Relaxed structures: amorphous Si42Ge27Se26Te5

A learned potential made each cell by melting and quenching, and DFT then relaxed it at 0 K.

A cell of the glass, with its volume free (27 Ge, 26 Se, 42 Si and 5 Te atoms), relaxed in r2SCAN+rVV10:
100
Lattice="13.5449 0 0 0 13.5449 0 0 0 13.5449" pbc="T T T"
Si 9.866 8.079 0.057
Si 2.747 2.642 0.246
Ge 4.578 9.625 0.172
Si 3.631 4.754 0.429
Ge 0.862 12.349 0.466
Si 5.936 12.758 0.53
Si 0.48 2.487 0.629
Se 7.419 5.393 0.618
Si 12.237 11.247 0.596
Si 7.375 0.992 0.777
Si 13.012 4.586 0.799
Se 1.072 9.026 0.973
Ge 6.671 10.63 1.118
Si 10.768 4.128 1.483
Si 9.498 0.282 1.607
Si 3.247 8.444 1.744
Ge 4.015 1.598 2.001
Se 6.235 2.574 2.004
Ge 3.03 6.123 2.287
Si 9.629 7.538 2.33
Te 4.256 12.607 2.414
Si 10.845 1.985 2.503
Ge 13.199 1.405 2.611
Si 0.642 5.767 2.58
Si 13.53 7.978 2.845
Ge 1.359 13.134 2.766
Si 11.608 10.915 2.869
Ge 9.518 5.272 3.263
Si 11.36 8.657 3.34
Si 7.668 10.669 3.29
Si 9.623 12.131 3.289
Se 7.71 8.369 3.383
Si 3.316 8.972 4.076
Ge 0.106 11.457 4.063
Te 3.15 2.77 4.183
Si 0.587 2.739 4.38
Te 4.221 6.619 4.55
Si 1.009 9.197 4.624
Se 10.041 2.223 4.669
Si 0.123 4.998 4.732
Se 6.374 0.277 4.814
Se 11.382 5.38 5.081
Ge 6.392 11.404 5.219
Ge 10.153 13.475 5.306
Se 4.066 10.71 5.36
Ge 11.419 7.833 5.651
Te 12.811 12.995 6.186
Si 0.341 1.841 6.509
Se 9.177 7.438 6.514
Ge 0.184 8.073 6.645
Ge 1.352 5.907 6.653
Si 6.792 0.944 6.986
Se 10.974 10.529 7.043
Se 7.018 3.242 7.155
Si 8.71 13.193 7.249
Si 7.585 11.127 7.33
Se 2.472 1.996 7.443
Si 9.134 9.376 7.688
Se 12.427 2.785 7.963
Se 4.95 8.604 8.202
Se 3.954 4.941 8.344
Te 4.917 0.1 8.463
Si 0.319 4.577 8.5
Se 2.109 11.257 8.491
Ge 0.309 9.549 8.669
Si 6.059 3.989 9.125
Ge 12.148 11.374 9.119
Se 9.763 0.179 9.194
Si 2.278 3.481 9.239
Si 6.458 11.829 9.274
Se 7.265 5.876 9.511
Ge 3.757 7.098 9.692
Se 9.238 8.626 9.841
Si 5.183 10.019 10.029
Se 12.729 5.61 10.24
Ge 1.657 8.446 10.429
Si 2.927 10.482 10.489
Si 8.042 12.992 10.609
Si 10.711 10.208 10.687
Se 1.547 0.574 10.768
Ge 5.553 2.704 11.143
Ge 5.688 6.636 11.174
Ge 3.046 2.399 11.337
Se 9.163 3.15 11.394
Se 11.678 0.551 11.813
Ge 7.523 1.457 11.944
Si 6.056 8.878 11.89
Ge 9.213 11.495 12.002
Se 2.435 5.726 12.22
Se 10.275 6.346 12.152
Se 4.649 13.022 12.208
Si 0.099 5.782 12.408
Si 0.225 8.096 12.421
Si 0.243 0.697 12.668
Ge 5.645 4.726 12.678
Ge 11.744 9.364 12.703
Ge 2.932 11.357 12.763
Ge 8.066 9.582 12.992
Si 9.317 4.533 13.207
Si 10.645 12.782 13.4

A cell of the glass, with its volume free (27 Ge, 26 Se, 42 Si and 5 Te atoms), relaxed in r2SCAN+rVV10:
100
Lattice="13.5336 0 0 0 13.5336 0 0 0 13.5336" pbc="T T T"
Se 12.573 2.952 0.443
Si 5.438 4.811 0.359
Ge 8.43 12.531 0.411
Se 11.063 6.325 0.451
Se 0.526 13.42 0.746
Se 0.955 8.799 0.904
Si 8.855 3.139 1.042
Si 11.957 0.802 1.096
Se 4.029 1.236 1.101
Si 7.641 5.078 1.1
Te 11.328 10.434 1.121
Se 1.7 4.977 1.293
Si 10.959 4.152 1.519
Si 4.974 8.582 1.811
Te 4.033 10.912 1.94
Si 3.86 5.233 2.064
Se 7.241 8.723 2.227
Si 7.701 1.758 2.636
Ge 7.466 12.801 2.669
Si 5.327 1.948 2.851
Se 7.861 5.517 3.339
Se 11.745 4.808 3.534
Se 4.156 7.17 3.457
Ge 11.357 0.718 3.575
Te 0.357 11.011 3.658
Se 4.312 3.79 3.793
Ge 9.522 12.548 4.044
Se 1.544 1.412 4.193
Se 9.994 10.133 4.248
Si 8.17 3.352 4.31
Se 5.149 0.304 4.5
Ge 10.583 3.04 4.697
Ge 13.35 13.352 4.708
Se 1.349 4.711 5.228
Si 3.191 0.715 5.597
Se 12.536 7.865 5.579
Si 1.648 10.275 5.671
Ge 2.871 8.073 5.772
Si 0.904 6.768 6.125
Se 7.131 3.305 6.19
Si 9.546 9.719 6.443
Se 5.83 10.905 6.369
Se 8.923 13.241 6.4
Ge 2.611 12.156 6.701
Se 8.794 7.576 6.89
Ge 12.843 0.123 7.115
Ge 11.323 3.653 7.086
Ge 13.364 9.646 7.148
Se 3.748 2.291 7.17
Si 1.905 3.613 7.224
Si 7.928 11.207 7.165
Ge 13.382 2.453 7.7
Si 3.917 7 7.849
Si 11.252 10.563 7.759
Se 5.913 5.843 7.926
Si 10.724 12.874 8.04
Si 4.285 11.285 8.119
Ge 11.843 5.668 8.412
Si 0.561 6.498 8.41
Se 0.962 12.517 8.443
Se 9.614 2.617 8.511
Si 2.457 5.296 8.802
Si 9.981 7.147 8.842
Ge 4.218 9.085 9.078
Ge 0.571 8.677 9.331
Ge 7.708 11.169 9.54
Se 6.754 1.514 9.684
Ge 10.739 9.212 9.715
Ge 3.921 13.022 9.799
Ge 6.557 6.691 10.082
Si 6.4 9.144 10.08
Te 13.481 2.426 10.336
Si 6.251 12.868 10.35
Si 11.93 4.42 10.482
Si 9.756 3.679 10.552
Ge 8.771 5.863 10.575
Ge 2.45 9.359 10.705
Si 9.637 10.871 10.94
Te 11.469 12.776 10.951
Si 2.964 4.845 11.083
Ge 12.514 8.463 11.175
Se 3.25 2.609 11.505
Si 2.886 11.615 11.505
Ge 4.968 5.974 11.841
Si 6.758 1.695 11.982
Ge 12.647 6.121 12.025
Si 5.916 9.523 12.314
Ge 0.542 12.022 12.314
Ge 9.053 2.274 12.379
Si 6.476 12.994 12.646
Si 1.495 5.848 12.654
Si 2.249 8.044 12.703
Si 10.244 0.296 13.028
Ge 8.719 6.574 13.001
Si 13.121 9.905 12.994
Si 4.92 2.688 13.086
Si 4.478 7.924 13.139
Si 4.741 11.459 13.069
Si 9.295 10.489 13.203
Si 7.804 8.793 13.53

A cell of the glass, with its volume free (27 Ge, 26 Se, 42 Si and 5 Te atoms), relaxed in r2SCAN+rVV10:
100
Lattice="13.4363 0 0 0 13.4363 0 0 0 13.4363" pbc="T T T"
Ge 6.768 2.276 0.08
Se 8.941 5.405 0.055
Si 1.791 7.396 0.065
Se 12.516 4.615 0.5
Si 2.986 5.369 0.48
Ge 11.017 6.813 0.738
Si 3.669 0.058 0.758
Si 4.015 11.125 0.932
Ge 6.849 6.542 0.974
Si 10.014 1.784 1.187
Se 9.449 9.362 1.33
Ge 6.34 10.871 1.44
Si 0.988 2.237 1.523
Si 10.514 11.455 1.616
Se 1.536 0.007 1.658
Ge 8.306 3.598 1.668
Si 5.553 1.085 1.832
Si 12.118 2.661 1.838
Se 0.415 7.704 1.893
Si 0.429 10.037 1.872
Se 3.403 5.112 2.705
Ge 7.012 8.71 2.7
Si 6.887 12.813 2.693
Ge 9.307 13.314 2.65
Si 2.686 10.596 2.767
Te 3.951 8.397 3.073
Si 10.797 6.285 3.221
Se 12.117 10.752 3.156
Si 1.964 3.41 3.277
Se 5.584 2.484 3.686
Ge 11.613 4.082 3.691
Te 8.41 6.41 3.87
Se 12.512 0.579 4.018
Si 3.503 2.252 4.559
Si 5.973 11.905 4.735
Si 3.577 11.498 4.781
Ge 0.328 4.133 4.863
Ge 10.24 0.189 5.014
Te 12.085 7.594 5.023
Si 7.098 9.803 5.004
Te 9.634 2.906 5.051
Ge 2.701 0.197 5.426
Ge 2.847 7.683 5.386
Si 0.735 6.311 5.746
Se 9.292 10.213 5.741
Si 0.369 0.464 5.904
Se 4.973 6.638 6.133
Se 3.597 3.853 6.216
Si 2.902 9.894 6.465
Si 0.004 2.639 6.713
Si 6.228 8.452 6.762
Te 6.431 13.344 6.793
Se 13.019 12.044 7.028
Ge 11.1 2.926 7.24
Se 8.541 5.604 7.213
Ge 3.957 0.462 7.486
Si 9.499 9.358 7.893
Si 1.429 11 7.896
Si 0.612 5.897 8.06
Se 11.655 8.677 8.1
Si 4.548 9.381 8.08
Si 7.947 7.617 8.169
Ge 3.386 2.738 8.335
Se 10.428 0.945 8.434
Si 10.283 4.855 8.491
Si 1.038 3.563 8.582
Si 11.907 6.485 8.958
Si 3.11 12.31 8.975
Se 9.203 11.209 9.285
Se 4.135 7.408 9.419
Se 5.062 3.811 9.683
Ge 1.637 7.388 9.651
Se 4.892 10.988 9.653
Ge 0.801 9.731 9.813
Se 6.884 0.802 10.184
Se 7.735 6.734 10.309
Si 10.875 2.132 10.364
Si 13.18 2.675 10.368
Se 0.114 0.366 10.458
Se 9.557 3.969 10.487
Si 2.261 13.18 10.951
Ge 12.292 9.22 11.234
Si 10.407 10.633 11.171
Si 5.515 2.231 11.324
Ge 11.712 6.858 11.382
Si 0.646 6.486 11.628
Ge 4.782 8.155 11.727
Ge 1.862 10.916 11.695
Si 0.396 4.176 12.027
Ge 3.462 1.389 12.203
Si 7.114 7.921 12.205
Ge 7.93 0.425 12.297
Ge 10.372 0.892 12.425
Se 4.763 5.762 12.485
Ge 8.655 9.708 12.48
Se 7.017 11.532 12.584
Ge 11.325 12.13 12.85
Si 3.143 9.384 12.962
Ge 13.314 10.693 13.044
Si 2.156 3.231 13.17

A cell of the glass, with its volume free (27 Ge, 26 Se, 42 Si and 5 Te atoms), relaxed in r2SCAN+rVV10:
100
Lattice="13.515 0 0 0 13.515 0 0 0 13.515" pbc="T T T"
Se 8.713 1.973 0.37
Si 8.19 13.286 0.584
Si 0.47 10.96 0.767
Ge 3.418 6.562 0.915
Se 4.948 9.948 1.125
Te 2.256 12.765 1.08
Se 11.876 3.955 1.284
Si 11.759 11.802 1.331
Si 5.452 7.741 1.367
Se 12.086 0.548 1.691
Se 4 4.363 1.776
Ge 1.45 7.065 2.228
Se 11.43 7.261 2.426
Si 0.914 9.408 2.475
Se 5.567 1.35 2.57
Se 8.726 9.296 2.59
Se 8.411 3.996 2.819
Ge 7.145 13.035 2.783
Ge 13.153 5.311 2.93
Ge 10.69 10.635 3.161
Ge 5.455 11.094 3.22
Si 3.188 12.131 3.396
Si 5.957 7.056 3.564
Si 12.457 8.981 3.578
Si 11.775 1.182 3.881
Si 4.408 5.288 3.879
Si 9.684 7.66 3.894
Ge 8.03 5.994 4.117
Si 9.983 2.966 4.216
Se 0.148 2.436 4.256
Ge 2.465 6.581 4.449
Si 1.809 10.508 4.361
Si 4.801 1.346 4.729
Se 11.206 4.822 4.757
Ge 5.574 9.134 4.828
Se 2.78 0.333 4.866
Si 8.133 13.494 4.938
Ge 9.77 11.713 5.134
Ge 3.154 8.798 5.394
Ge 11.884 12.863 5.54
Si 4.776 3.596 5.579
Si 8.733 2.05 5.925
Si 12.757 8.777 5.908
Si 13.009 3.802 6.024
Si 0.062 11.043 5.958
Se 6.088 13.336 6
Si 10.544 8.103 6.065
Si 1.307 5.371 6.232
Ge 7.909 5.679 6.56
Ge 6.925 3.487 6.717
Si 6.917 9.358 6.843
Ge 9.263 9.966 6.786
Si 3.325 4.497 7.286
Si 0.533 7.305 7.334
Ge 10.239 6.083 7.407
Se 1.108 2.029 7.548
Se 3.957 11.61 7.637
Si 2.591 8.394 7.665
Ge 11.442 0.001 7.838
Si 10.091 1.951 7.847
Si 11.436 3.932 7.774
Si 6.526 7.217 7.765
Ge 4.185 6.688 8.074
Si 0.633 11.484 8.271
Ge 6.185 11.019 8.402
Ge 10.115 11.478 8.592
Si 0.164 0.245 8.71
Si 2.577 10.368 8.941
Ge 6.599 2.617 9.034
Te 4.704 0.876 9.157
Ge 8.04 12.526 9.347
Si 12.967 6.823 9.391
Si 8.551 1.38 9.545
Se 10.736 7.373 9.47
Si 3.271 3.875 9.609
Si 1.073 3.073 9.715
Si 12.699 4.448 9.654
Se 7.599 6.561 9.709
Te 12.404 10.583 9.963
Si 3.863 6.021 10.356
Se 6.065 9.803 10.491
Se 0.73 1.047 10.817
Se 2.979 10.605 11.197
Si 6.024 6.011 11.263
Ge 3.971 2.241 11.35
Se 11.14 4.106 11.361
Ge 0.487 7.753 11.433
Si 7.454 11.377 11.364
Te 6.492 3.532 11.534
Ge 9.72 1.785 11.683
Se 11.161 13.399 11.715
Ge 0.729 10.182 11.907
Ge 2.38 6.393 12.176
Se 9.18 10.194 12.339
Se 1.236 4.246 12.496
Se 6.359 12.784 12.807
Se 12.251 7.175 12.915
Si 12.609 4.93 12.967
Te 7.247 6.953 13.294
Si 10.064 12.083 13.259

A cell of the glass, with its volume free (27 Ge, 26 Se, 42 Si and 5 Te atoms), relaxed in r2SCAN+rVV10:
100
Lattice="13.4678 0 0 0 13.4678 0 0 0 13.4678" pbc="T T T"
Si 3.985 8.572 0.078
Ge 10.739 12.761 0.179
Te 13.143 7.537 0.412
Ge 7.362 10.994 0.421
Si 5.896 7.283 0.731
Ge 5.479 2.587 0.969
Se 12.918 2.077 1.058
Ge 9.044 0.78 1.176
Ge 10.095 4.481 1.179
Si 2.876 5.413 1.181
Si 7.71 8.724 1.155
Ge 4.511 0.342 1.529
Ge 1.533 11.126 1.456
Si 13.171 9.676 1.917
Se 3.635 9.93 1.929
Ge 11.437 11.339 2.119
Ge 7.877 12.463 2.319
Se 8.01 5.295 2.535
Ge 4.714 6.139 2.479
Si 9.949 2.401 2.637
Se 2.515 1.096 2.7
Se 1.301 4.642 2.656
Si 5.994 4.079 2.773
Si 13.454 6.497 2.797
Si 12.029 1.453 3.115
Si 8.508 8.819 3.38
Si 1.633 12.579 3.368
Ge 9.437 11.072 3.542
Ge 5.949 13.448 3.468
Se 11.568 5.565 3.612
Si 12.742 12.723 3.625
Si 0.302 8.561 3.913
Si 6.191 2.29 4.289
Si 4.527 7.507 4.441
Ge 10.081 7.252 4.484
Ge 8.539 2.6 4.582
Se 13.156 2.68 4.717
Si 6.713 8.404 4.846
Ge 2.562 8.988 4.851
Ge 8.636 5.068 5.068
Si 2.878 11.404 5.077
Si 5.189 12.066 5.272
Te 11.935 8.819 5.62
Si 9.775 12.249 5.616
Si 12.085 12.593 5.858
Si 6.569 10.326 6.132
Se 4.679 5.975 6.215
Si 6.939 6.446 6.155
Si 9.127 1.002 6.252
Ge 5.074 2.429 6.448
Si 12.717 1.312 6.5
Se 2.694 2.901 6.737
Se 8.679 10.799 7.039
Se 1.928 8.277 7.053
Te 10.516 4.573 7.181
Ge 1.855 12.143 7.169
Si 1.417 1.085 7.436
Se 13.074 11.391 7.507
Te 5.183 13.43 7.515
Si 10.787 2.072 7.616
Si 7.586 0.933 7.975
Se 0.418 5.098 8.06
Si 6.626 3.092 8.222
Se 7.691 6.832 8.291
Si 3.324 9.281 8.521
Te 5.784 9.936 8.467
Si 8.373 4.671 8.6
Ge 12.26 6.835 8.821
Se 2.459 11.259 9.309
Se 1.273 0.935 9.757
Ge 10.415 1.861 10.019
Se 3.935 7.564 9.965
Si 8.454 0.425 10.094
Si 1.27 4.686 10.118
Ge 2.88 2.834 10.227
Si 5.413 3.029 10.229
Se 0.265 8.227 10.339
Se 8.876 11.666 10.257
Ge 9.454 4.065 10.702
Si 1.952 6.798 10.856
Se 11.332 5.588 10.958
Ge 12.683 1.864 11.144
Se 5.034 13.129 11.093
Si 6.604 1.266 11.304
Ge 4.818 5.096 11.321
Se 7.946 7.462 11.396
Se 4.09 10.171 11.948
Ge 13.184 4.202 11.953
Se 10.714 9.457 12.262
Se 2.438 2.298 12.548
Si 6.747 5.855 12.486
Si 9.343 11.24 12.459
Se 1.199 12.323 12.823
Si 8.353 4.128 12.855
Si 12.833 0.291 13.061
Si 3.924 3.882 13.219
Si 2.18 7.107 13.196
Ge 5.156 11.954 13.184
Si 7.469 2.028 13.282
Ge 9.484 7.604 13.334

A cell of the glass, with its volume free (27 Ge, 26 Se, 42 Si and 5 Te atoms), relaxed in r2SCAN+rVV10:
100
Lattice="13.5106 0 0 0 13.5106 0 0 0 13.5106" pbc="T T T"
Se 7.936 1.576 0.172
Si 10.899 12.319 0.176
Se 10.108 4.585 0.408
Si 6.4 13.428 0.514
Ge 7.275 11.249 0.564
Se 13.045 11.229 0.623
Si 6.807 7.03 0.726
Se 2.314 8.32 0.745
Si 10.124 8.912 0.682
Ge 0.107 7.33 0.793
Si 2.452 0.195 0.885
Se 3.362 11.618 1.164
Si 9.452 11.047 1.505
Ge 0.203 13.475 1.572
Se 0.137 3.587 1.78
Se 3.511 1.88 2.003
Se 5.413 4.465 2.085
Si 8.471 1.854 2.358
Si 5.292 0.52 2.5
Si 9.344 3.989 2.509
Ge 8.134 6.009 2.475
Ge 5.666 8.27 2.509
Ge 10.17 7.518 2.629
Si 3.327 7.632 2.712
Se 10.367 0.587 2.768
Ge 6.357 10.567 2.791
Si 12.534 7.076 2.903
Ge 3.133 5.138 2.974
Ge 4.403 11.988 3.339
Si 13.015 4.893 3.601
Si 8.561 10.923 3.745
Se 6.818 1.495 3.913
Se 12.158 10.717 3.939
Ge 0.308 12.52 4.046
Si 10.918 4.062 4.263
Si 13.331 8.744 4.336
Ge 2.223 9.035 4.331
Si 9.115 8.737 4.426
Si 11.138 1.757 4.593
Te 6.979 7.203 4.621
Ge 2.512 11.453 4.908
Se 4.301 4.847 5.153
Te 1.671 2.169 5.297
Si 13.069 0.807 5.52
Si 0.632 4.457 5.656
Ge 8.837 12.281 5.819
Si 9.869 1.005 6.385
Si 10.372 4.61 6.518
Si 2.595 5.508 6.462
Ge 12.415 8.47 6.513
Ge 5.716 10.038 6.536
Te 3.168 8.06 6.601
Si 10.002 8.552 6.593
Te 6.43 12.662 6.909
Se 8.826 2.95 7.196
Ge 3.317 10.799 7.332
Si 12.592 4.711 7.439
Se 9.239 6.473 7.421
Se 0.015 10.356 7.533
Ge 11.839 0.38 7.62
Ge 9.581 10.726 7.679
Se 13.229 6.842 8.045
Si 11.741 11.572 8.276
Se 5.384 3.869 8.394
Se 2.161 0.933 8.528
Se 6.435 8.847 8.55
Si 3.256 4.694 8.567
Ge 8.237 12.422 9.045
Si 1.919 3.043 9.457
Si 13.194 3.669 9.503
Si 11.99 1.704 9.663
Ge 2.535 11.244 9.794
Si 6.865 10.632 9.92
Se 6.268 1.01 10.346
Te 2.982 6.483 10.312
Si 1.654 13.377 10.499
Si 5.291 3.07 10.563
Si 11.939 11.733 10.606
Se 9.961 2.224 10.715
Ge 11.482 7.051 10.855
Ge 4.751 11.214 10.872
Se 9.044 6.842 11.053
Se 1.558 9.477 11.13
Si 12.96 0.235 11.171
Si 3.118 2.98 11.469
Ge 12.532 4.772 11.554
Se 9.928 11.598 11.707
Se 6.631 4.465 11.822
Si 13.102 10.218 11.907
Ge 5.067 13.353 12.065
Si 2.914 0.797 12.214
Si 7.044 9.825 12.151
Se 4.82 9.236 12.269
Si 11.178 3.036 12.543
Ge 3.026 5.105 12.599
Si 8.393 8.075 12.835
Si 12.002 8.386 12.85
Ge 12.101 0.912 13.375
Ge 0.645 5.113 13.414
Si 5.329 5.351 13.479
